Relaxed surfaces of TiCrC2 (R-3m)

Miller indices refer to the conventional cell with roughly a = 3.0 Å, c = 14.4 Å. A slab's termination, or an adsorbate's site, needn't be the most stable one. Unless it was free, the lattice is the bulk crystal's, which may come from another functional.

A (10-14) slab with H added as an adsorbate (20 C, 10 Cr, 1 H and 10 Ti atoms, net moment 17 μB), relaxed in r2SCAN with the first 24 atoms held:
41
Lattice="-6.0202 0 0 -3.0101 -5.933 0 0 0 23.2104" pbc="T T F"
C -6.02 -3 6.098
C -3.01 -3 6.098
C -6.02 -0.171 6.116
C -3.01 -0.171 6.116
Ti -7.525 -4.56 6.189
Ti -4.515 -4.56 6.189
Cr -4.515 -1.599 6.315
Cr -1.505 -1.599 6.315
C -7.525 -4.584 8.24
C -4.515 -4.584 8.24
C -4.515 -1.544 8.201
C -1.505 -1.544 8.201
Cr -6.02 -0.106 8.233
Cr -3.01 -0.106 8.233
Ti -6.02 -3.096 8.3
Ti -3.01 -3.096 8.3
C -6.02 -0.002 10.311
C -3.01 -0.002 10.311
Cr -7.525 -4.494 10.355
Cr -4.515 -4.494 10.355
C -6.02 -3.052 10.399
C -3.01 -3.052 10.399
Ti -4.515 -1.527 10.355
Ti -1.505 -1.527 10.355
Ti -6.02 -5.892 12.4
Ti -3.01 -5.905 12.433
Cr -3.01 -2.959 12.448
C -7.527 -4.411 12.469
C -4.514 -4.411 12.469
Cr -6.021 -2.934 12.47
C -4.508 -1.517 12.505
C -1.512 -1.517 12.505
Cr -4.423 -1.492 14.394
Cr -1.597 -1.493 14.394
Ti -7.494 -4.402 14.5
Ti -4.547 -4.402 14.5
C -6.02 -2.901 14.617
C -3.011 -2.901 14.602
C -3.011 -0.053 14.599
C -6.02 -0.075 14.699
H -3.014 -5.801 15.799

A (10-14) slab with N added as an adsorbate (20 C, 10 Cr, 1 N and 10 Ti atoms, net moment 15.4 μB), relaxed in r2SCAN with the first 24 atoms held:
41
Lattice="-6.0202 0 0 -3.0101 -5.933 0 0 0 23.2104" pbc="T T F"
C -6.02 -3 6.098
C -3.01 -3 6.098
C -6.02 -0.171 6.116
C -3.01 -0.171 6.116
Ti -7.525 -4.56 6.189
Ti -4.515 -4.56 6.189
Cr -4.515 -1.599 6.315
Cr -1.505 -1.599 6.315
C -7.525 -4.584 8.24
C -4.515 -4.584 8.24
C -4.515 -1.544 8.201
C -1.505 -1.544 8.201
Cr -6.02 -0.106 8.233
Cr -3.01 -0.106 8.233
Ti -6.02 -3.096 8.3
Ti -3.01 -3.096 8.3
C -6.02 -0.002 10.311
C -3.01 -0.002 10.311
Cr -7.525 -4.494 10.355
Cr -4.515 -4.494 10.355
C -6.02 -3.052 10.399
C -3.01 -3.052 10.399
Ti -4.515 -1.527 10.355
Ti -1.505 -1.527 10.355
Ti -6.02 -5.923 12.415
Ti -3.01 -5.884 12.4
Cr -3.01 -2.981 12.38
C -7.526 -4.407 12.476
C -4.514 -4.407 12.476
Cr -6.02 -2.997 12.481
C -4.507 -1.534 12.502
C -1.512 -1.534 12.503
Cr -4.627 -1.443 14.358
Cr -1.392 -1.443 14.359
Ti -7.474 -4.492 14.561
Ti -4.566 -4.492 14.562
C -6.019 -2.903 14.602
C -6.02 -0.121 14.556
C -3.01 -0.068 14.606
C -3.009 -2.753 15.014
N -3.01 -3.695 15.834

A (10-14) slab with N added as an adsorbate (20 C, 10 Cr, 1 N and 10 Ti atoms, net moment 15.5 μB), relaxed in r2SCAN with the first 24 atoms held:
41
Lattice="-6.0202 0 0 -3.0101 -5.933 0 0 0 23.2104" pbc="T T F"
C -6.02 -3 6.098
C -3.01 -3 6.098
C -6.02 -0.171 6.116
C -3.01 -0.171 6.116
Ti -7.525 -4.56 6.189
Ti -4.515 -4.56 6.189
Cr -4.515 -1.599 6.315
Cr -1.505 -1.599 6.315
C -7.525 -4.584 8.24
C -4.515 -4.584 8.24
C -4.515 -1.544 8.201
C -1.505 -1.544 8.201
Cr -6.02 -0.106 8.233
Cr -3.01 -0.106 8.233
Ti -6.02 -3.096 8.3
Ti -3.01 -3.096 8.3
C -6.02 -0.002 10.311
C -3.01 -0.002 10.311
Cr -7.525 -4.494 10.355
Cr -4.515 -4.494 10.355
C -6.02 -3.052 10.399
C -3.01 -3.052 10.399
Ti -4.515 -1.527 10.355
Ti -1.505 -1.527 10.355
Ti -6.017 -5.886 12.405
Ti -3.026 -5.902 12.384
C -7.535 -4.403 12.453
C -4.509 -4.41 12.468
Cr -3.01 -2.962 12.452
Cr -6.028 -2.943 12.466
C -4.516 -1.506 12.491
C -1.515 -1.518 12.506
Cr -4.399 -1.49 14.341
Cr -1.648 -1.552 14.425
Ti -7.481 -4.384 14.491
Ti -4.564 -4.368 14.546
C -3.113 -0.058 14.532
C -6.03 -2.882 14.627
C -3.039 -2.897 14.604
C -5.929 -0.156 14.915
N -0.877 -0.134 15.719

A (10-14) slab with N added as an adsorbate (20 C, 10 Cr, 1 N and 10 Ti atoms, net moment 15.2 μB), relaxed in r2SCAN with the first 24 atoms held:
41
Lattice="-6.0202 0 0 -3.0101 -5.933 0 0 0 23.2104" pbc="T T F"
C -6.02 -3 6.098
C -3.01 -3 6.098
C -6.02 -0.171 6.116
C -3.01 -0.171 6.116
Ti -7.525 -4.56 6.189
Ti -4.515 -4.56 6.189
Cr -4.515 -1.599 6.315
Cr -1.505 -1.599 6.315
C -7.525 -4.584 8.24
C -4.515 -4.584 8.24
C -4.515 -1.544 8.201
C -1.505 -1.544 8.201
Cr -6.02 -0.106 8.233
Cr -3.01 -0.106 8.233
Ti -6.02 -3.096 8.3
Ti -3.01 -3.096 8.3
C -6.02 -0.002 10.311
C -3.01 -0.002 10.311
Cr -7.525 -4.494 10.355
Cr -4.515 -4.494 10.355
C -6.02 -3.052 10.399
C -3.01 -3.052 10.399
Ti -4.515 -1.527 10.355
Ti -1.505 -1.527 10.355
Cr -3.019 -2.973 12.348
Ti -2.997 -5.874 12.391
Ti -3.005 -0.003 12.414
C -7.527 -4.411 12.493
C -4.52 -4.41 12.483
Cr -6.039 -2.989 12.501
C -4.501 -1.545 12.51
C -1.507 -1.532 12.513
Cr -4.622 -1.476 14.374
Cr -1.314 -1.394 14.367
Ti -4.577 -4.498 14.54
Ti -7.455 -4.56 14.579
C -6.065 -2.904 14.611
C -6.007 -0.086 14.554
C -2.979 -0.091 14.634
C -3.374 -2.682 15.281
N -2.822 -3.548 15.922

A (10-14) slab (20 C, 10 Cr and 10 Ti atoms, net moment 16.4 μB), relaxed in r2SCAN with the first 24 atoms held:
40
Lattice="-6.0202 0 0 -3.0101 -5.933 0 0 0 23.2104" pbc="T T F"
C -6.02 -3 6.098
C -3.01 -3 6.098
C -6.02 -0.171 6.116
C -3.01 -0.171 6.116
Ti -7.525 -4.56 6.189
Ti -4.515 -4.56 6.189
Cr -4.515 -1.599 6.315
Cr -1.505 -1.599 6.315
C -7.525 -4.584 8.24
C -4.515 -4.584 8.24
C -4.515 -1.544 8.201
C -1.505 -1.544 8.201
Cr -6.02 -0.106 8.233
Cr -3.01 -0.106 8.233
Ti -6.02 -3.096 8.3
Ti -3.01 -3.096 8.3
C -6.02 -0.002 10.311
C -3.01 -0.002 10.311
Cr -7.525 -4.494 10.355
Cr -4.515 -4.494 10.355
C -6.02 -3.052 10.399
C -3.01 -3.052 10.399
Ti -4.515 -1.527 10.355
Ti -1.505 -1.527 10.355
Ti -6.02 -5.892 12.412
Ti -3.01 -5.891 12.41
C -7.525 -4.404 12.47
C -4.515 -4.404 12.47
Cr -6.02 -2.948 12.477
Cr -3.01 -2.948 12.478
C -4.515 -1.511 12.508
C -1.505 -1.511 12.508
Cr -4.518 -1.456 14.397
Cr -1.502 -1.455 14.397
Ti -7.525 -4.427 14.52
Ti -4.514 -4.427 14.521
C -6.02 -2.885 14.596
C -3.01 -2.884 14.592
C -6.02 -0.054 14.614
C -3.01 -0.054 14.61
